Relaxed structures from a DFT study of one Bi atom on free-standing monolayer 1H-MoS2 with O in place of both S atoms of one column

They can include metastable forms and reference structures, such as a clean host or a free molecule. Learned potentials proposed many of the starting structures, and made any amorphous part.

A slab (BiMo27O2S52, net moment 1 μB), relaxed in r2SCAN+rVV10:
82
Lattice="14.2758 8.2421 0 -14.2758 8.2421 0 0 0 17" pbc="T T F"
S -1.572 2.68 5.698
S 1.556 2.68 5.699
S 4.744 2.742 5.7
S -6.358 5.496 5.704
S -3.175 5.472 5.704
S -0.008 5.47 5.702
S 3.159 5.472 5.704
S 6.342 5.496 5.704
S 9.53 5.505 5.702
S -7.96 8.246 5.704
S -4.766 8.241 5.706
S -1.594 8.235 5.704
S 1.578 8.235 5.704
S 4.751 8.241 5.706
S 7.944 8.246 5.704
S -11.179 8.255 5.699
S 11.163 8.254 5.699
S -6.348 10.991 5.704
S -3.165 11.003 5.704
S -0.008 10.996 5.7
S 3.149 11.003 5.704
S 6.332 10.991 5.704
S 9.516 10.984 5.7
S 4.73 13.747 5.702
S -1.548 13.787 5.699
S 1.532 13.787 5.699
O 14.268 8.241 6.075
Mo 1.459 0.845 7.246
Mo 12.801 9.087 7.245
Mo -0.008 14.789 7.245
Mo -3.166 3.63 7.255
Mo -0.008 3.625 7.256
Mo 3.15 3.63 7.255
Mo 6.336 3.661 7.258
Mo -7.954 6.414 7.258
Mo -4.764 6.402 7.258
Mo -1.591 6.394 7.258
Mo 1.575 6.394 7.258
Mo 4.748 6.402 7.258
Mo 7.938 6.414 7.258
Mo 11.128 6.428 7.256
Mo -9.559 9.16 7.255
Mo -6.36 9.158 7.258
Mo -3.175 9.163 7.258
Mo -0.008 9.158 7.258
Mo 3.16 9.163 7.258
Mo 6.345 9.158 7.258
Mo 9.544 9.16 7.255
Mo -4.754 11.914 7.258
Mo -1.574 11.932 7.255
Mo 1.558 11.932 7.255
Mo 4.739 11.914 7.258
Mo 7.924 11.903 7.258
Mo 3.133 14.67 7.256
O 14.267 8.241 8.426
S -1.569 2.67 8.809
S 1.553 2.671 8.809
S 4.742 2.741 8.813
S -6.358 5.495 8.812
S -3.174 5.47 8.811
S -0.008 5.467 8.812
S 3.158 5.47 8.811
S 6.342 5.495 8.812
S 9.532 5.506 8.813
S -7.962 8.247 8.811
S -4.766 8.241 8.811
S -1.593 8.235 8.812
S 1.577 8.235 8.812
S 4.751 8.241 8.811
S 7.947 8.247 8.811
S -11.189 8.256 8.809
S 11.174 8.257 8.81
S -6.348 10.992 8.812
S -3.163 11.005 8.811
S -0.008 10.998 8.813
S 3.148 11.005 8.811
S 6.332 10.992 8.812
S 9.518 10.983 8.813
S 4.728 13.748 8.812
S -1.541 13.795 8.81
S 1.526 13.795 8.809
Bi 14.221 8.224 11.301

A slab (BiMo27O2S52, net moment 1 μB), relaxed in r2SCAN+rVV10:
82
Lattice="14.2758 8.2421 0 -14.2758 8.2421 0 0 0 17" pbc="T T F"
S -1.564 2.691 5.469
S 1.562 2.691 5.469
S -4.752 2.758 5.465
S 4.75 2.758 5.465
S -9.537 5.521 5.466
S -6.35 5.512 5.467
S -3.167 5.487 5.467
S -0.001 5.484 5.465
S 3.165 5.487 5.467
S 6.348 5.512 5.468
S 9.535 5.521 5.466
S -11.175 8.272 5.468
S -7.953 8.263 5.468
S -4.758 8.258 5.47
S -1.587 8.251 5.466
S 1.585 8.251 5.466
S 4.756 8.258 5.47
S 7.95 8.263 5.468
S 11.173 8.272 5.468
S -6.34 11.008 5.469
S -3.156 11.022 5.471
S -0.001 11.016 5.465
S 3.154 11.022 5.471
S 6.338 11.008 5.469
S -1.537 13.806 5.471
S 1.535 13.806 5.471
O -0.001 0.011 5.852
Mo -1.465 0.858 7.022
Mo 1.462 0.858 7.022
Mo -3.159 3.647 7.021
Mo -0.001 3.642 7.021
Mo 3.157 3.646 7.021
Mo -6.344 3.677 7.022
Mo 6.342 3.677 7.022
Mo -11.132 6.444 7.018
Mo -7.945 6.43 7.021
Mo -4.756 6.418 7.021
Mo -1.584 6.409 7.02
Mo 1.582 6.409 7.02
Mo 4.754 6.418 7.022
Mo 7.943 6.43 7.021
Mo 11.13 6.444 7.018
Mo -9.551 9.176 7.021
Mo -6.353 9.174 7.022
Mo -3.167 9.179 7.022
Mo -0.001 9.172 7.016
Mo 3.165 9.179 7.023
Mo 6.351 9.174 7.022
Mo 9.549 9.176 7.021
Mo -4.748 11.931 7.023
Mo -1.566 11.949 7.026
Mo 1.564 11.949 7.025
Mo 4.746 11.931 7.023
Mo -0.001 14.808 7.028
O -0.001 0.015 8.197
S -1.564 2.692 8.574
S 1.562 2.692 8.574
S -4.751 2.757 8.578
S 4.749 2.757 8.578
S -9.537 5.523 8.577
S -6.35 5.512 8.575
S -3.167 5.487 8.574
S -0.001 5.484 8.576
S 3.164 5.487 8.575
S 6.348 5.512 8.575
S 9.535 5.523 8.578
S -1.585 8.25 8.575
S 1.583 8.25 8.575
S -11.175 8.272 8.574
S -7.953 8.263 8.575
S -4.759 8.257 8.574
S 4.757 8.257 8.574
S 7.951 8.263 8.575
S 11.172 8.272 8.574
S -6.342 11.008 8.576
S -3.158 11.02 8.579
S -0.001 11.012 8.58
S 3.155 11.021 8.579
S 6.34 11.008 8.576
S -1.542 13.807 8.58
S 1.54 13.807 8.579
Bi 0.011 12.736 11.535

A slab (BiMo27O2S52, net moment 1 μB), relaxed in r2SCAN+rVV10:
82
Lattice="14.2758 8.2421 0 -14.2758 8.2421 0 0 0 17" pbc="T T F"
S -4.753 2.75 5.698
S -1.565 2.688 5.697
S 1.563 2.688 5.697
S 4.751 2.75 5.698
S -9.539 5.513 5.7
S -6.351 5.504 5.702
S -3.167 5.481 5.702
S -0.001 5.477 5.701
S 3.166 5.48 5.702
S 6.349 5.504 5.702
S 9.537 5.513 5.701
S -4.759 8.249 5.704
S -1.586 8.243 5.703
S 1.585 8.243 5.703
S 4.758 8.249 5.704
S -11.172 8.262 5.697
S -7.953 8.254 5.702
S 7.951 8.254 5.702
S 11.17 8.262 5.697
S -6.341 10.999 5.703
S -3.158 11.011 5.702
S -0.001 11.004 5.699
S 3.156 11.011 5.702
S 6.339 10.999 5.702
S -1.541 13.795 5.697
S 1.539 13.795 5.697
O -0.001 0.006 6.074
Mo -1.468 0.853 7.244
Mo 1.466 0.853 7.244
Mo -0.001 14.797 7.244
Mo -3.159 3.638 7.253
Mo -0.001 3.633 7.254
Mo 3.157 3.638 7.253
Mo -6.345 3.669 7.256
Mo 6.343 3.669 7.256
Mo -11.136 6.436 7.254
Mo -7.947 6.422 7.256
Mo -4.756 6.41 7.256
Mo -1.584 6.402 7.256
Mo 1.582 6.402 7.256
Mo 4.755 6.41 7.256
Mo 7.945 6.422 7.256
Mo 11.134 6.436 7.254
Mo -9.552 9.168 7.253
Mo -6.353 9.166 7.256
Mo -3.168 9.171 7.256
Mo -0.001 9.166 7.256
Mo 3.167 9.171 7.256
Mo 6.352 9.166 7.256
Mo 9.55 9.168 7.253
Mo -4.747 11.922 7.256
Mo -1.567 11.94 7.253
Mo 1.565 11.94 7.253
Mo 4.746 11.922 7.256
O -0.001 0.007 8.424
S -4.751 2.749 8.811
S -1.562 2.678 8.808
S 1.56 2.678 8.808
S 4.749 2.749 8.811
S -9.54 5.514 8.81
S -6.351 5.503 8.81
S -3.167 5.478 8.809
S -0.001 5.475 8.81
S 3.165 5.478 8.809
S 6.349 5.503 8.81
S 9.539 5.514 8.81
S -4.759 8.249 8.809
S -1.586 8.243 8.81
S 1.585 8.243 8.81
S 4.758 8.249 8.809
S -11.182 8.264 8.807
S -7.955 8.255 8.809
S 7.954 8.255 8.809
S 11.181 8.264 8.807
S -6.341 11 8.81
S -3.156 11.013 8.809
S -0.001 11.006 8.812
S 3.155 11.013 8.809
S 6.339 11 8.81
S -1.534 13.803 8.808
S 1.533 13.803 8.808
Bi -0.01 0.037 11.303
